Relaxed structures: β-Al0.25Ga1.75O3/β-Ga2O3 on β-Al0.5In0.25Ga1.25O3(001)

Each layer is strained to the substrate's lattice, and an alloy is one ordered cell. In a superlattice, the layers' middles were held while the interfaces relaxed.

A superlattice of the two layers (Al3Ga37O60), relaxed in r2SCAN:
100
Lattice="12.324 0 0 0 3.054 0 5.3496 0 28.0103" pbc="T T T"
O 1.848 0 0.598
O 7.967 1.527 0.654
Ga 10.917 0 1.151
Ga 4.821 1.527 1.172
O 5.822 0 1.449
O 11.911 1.527 1.437
Ga 1.523 1.527 1.748
Al 7.672 0 1.754
O 9.51 0 2.388
O 3.43 1.527 2.429
O 7.498 1.527 3.113
O 1.359 0 3.155
Ga 3.265 0 3.841
Ga 9.379 1.527 3.805
O 11.301 1.527 4.125
O 5.184 0 4.153
Ga 12.298 0 4.41
Ga 6.177 1.527 4.448
O 9.04 0 4.961
O 2.932 1.527 4.997
O 12.765 0 6.18
O 6.578 1.527 6.239
Ga 9.514 0 6.733
Ga 3.428 1.527 6.765
O 4.43 0 7.04
O 10.508 1.527 7.016
Al 6.278 0 7.339
Ga 12.446 1.527 7.331
O 8.111 0 7.973
O 2.029 1.527 8.013
O 12.281 0 8.736
O 6.1 1.527 8.697
Ga 1.865 0 9.425
Ga 7.979 1.527 9.39
O 3.783 0 9.735
O 9.901 1.527 9.707
Ga 10.897 0 9.993
Ga 4.777 1.527 10.031
O 7.64 0 10.546
O 13.859 1.527 10.582
O 11.36 0 11.764
O 5.18 1.527 11.825
Ga 8.111 0 12.32
Ga 14.354 1.527 12.349
O 3.033 0 12.632
O 9.104 1.527 12.603
Al 4.885 0 12.927
Ga 11.039 1.527 12.916
O 6.715 0 13.569
O 12.953 1.527 13.595
O 10.877 0 14.321
O 4.707 1.527 14.288
Ga 12.779 0 15.005
Ga 6.589 1.527 14.994
O 14.697 0 15.329
O 8.514 1.527 15.309
Ga 9.509 0 15.6
Ga 3.37 1.527 15.599
O 6.262 0 16.151
O 12.434 1.527 16.156
O 9.979 0 17.373
O 3.83 1.527 17.376
Ga 6.737 0 17.927
Ga 12.902 1.527 17.93
O 13.89 0 18.212
O 7.728 1.527 18.212
Ga 15.81 0 18.532
Ga 9.648 1.527 18.532
O 5.382 0 19.216
O 11.544 1.527 19.216
O 9.485 0 19.939
O 15.647 1.527 19.939
Ga 11.381 0 20.622
Ga 5.219 1.527 20.622
O 13.3 0 20.942
O 7.138 1.527 20.942
Ga 8.128 0 21.226
Ga 14.29 1.527 21.226
O 4.88 0 21.777
O 11.042 1.527 21.777
O 8.597 0 22.999
O 14.759 1.527 22.999
Ga 5.349 0 23.551
Ga 11.511 1.527 23.551
O 12.501 0 23.828
O 6.341 1.527 23.835
Ga 14.415 0 24.156
Ga 8.264 1.527 24.157
O 16.314 0 24.833
O 10.158 1.527 24.84
O 8.101 0 25.565
O 14.254 1.527 25.565
Ga 16.148 1.527 26.236
Ga 10.004 0 26.253
O 11.924 0 26.564
O 5.742 1.527 26.556
Ga 6.733 0 26.836
Ga 12.91 1.527 26.875
O 15.801 0 27.389
O 9.678 1.527 27.412
